Relaxed structures from a DFT study of the gas-phase insertion MoCl5 + SiF2 → Mo(SiClF2)Cl4

They can include metastable forms and fragments. Learned potentials proposed many of the starting structures.

A free molecule (5 Cl, 2 F, 1 Mo and 1 Si atoms, doublet), relaxed in ωB97X-D3(BJ):
9
pbc="F F F"
Mo 0.371 1.024 0.245
Cl 2.332 1.671 -0.547
Cl -0.599 2.602 1.471
Cl -1.047 1.379 -1.491
Cl 0.915 -0.192 2.084
F -1.835 -1.448 -1.139
Si -0.568 -1.224 -0.225
F -0.728 -2.335 0.884
Cl 1.158 -1.477 -1.282

The reactants' complex (5 Cl, 2 F, 1 Mo and 1 Si atoms, doublet), relaxed in ωB97X-D3(BJ):
9
pbc="F F F"
Mo -0.439 -0.335 0.762
Cl -0.562 1.833 -0.353
Cl -2.115 -0.901 -0.614
Cl 1.594 0.306 1.392
Cl -0.181 -2.436 1.501
Cl -1.597 0.328 2.515
F 0.691 -0.702 -1.121
Si 0.587 0.642 -2.233
F 2.022 1.264 -1.85
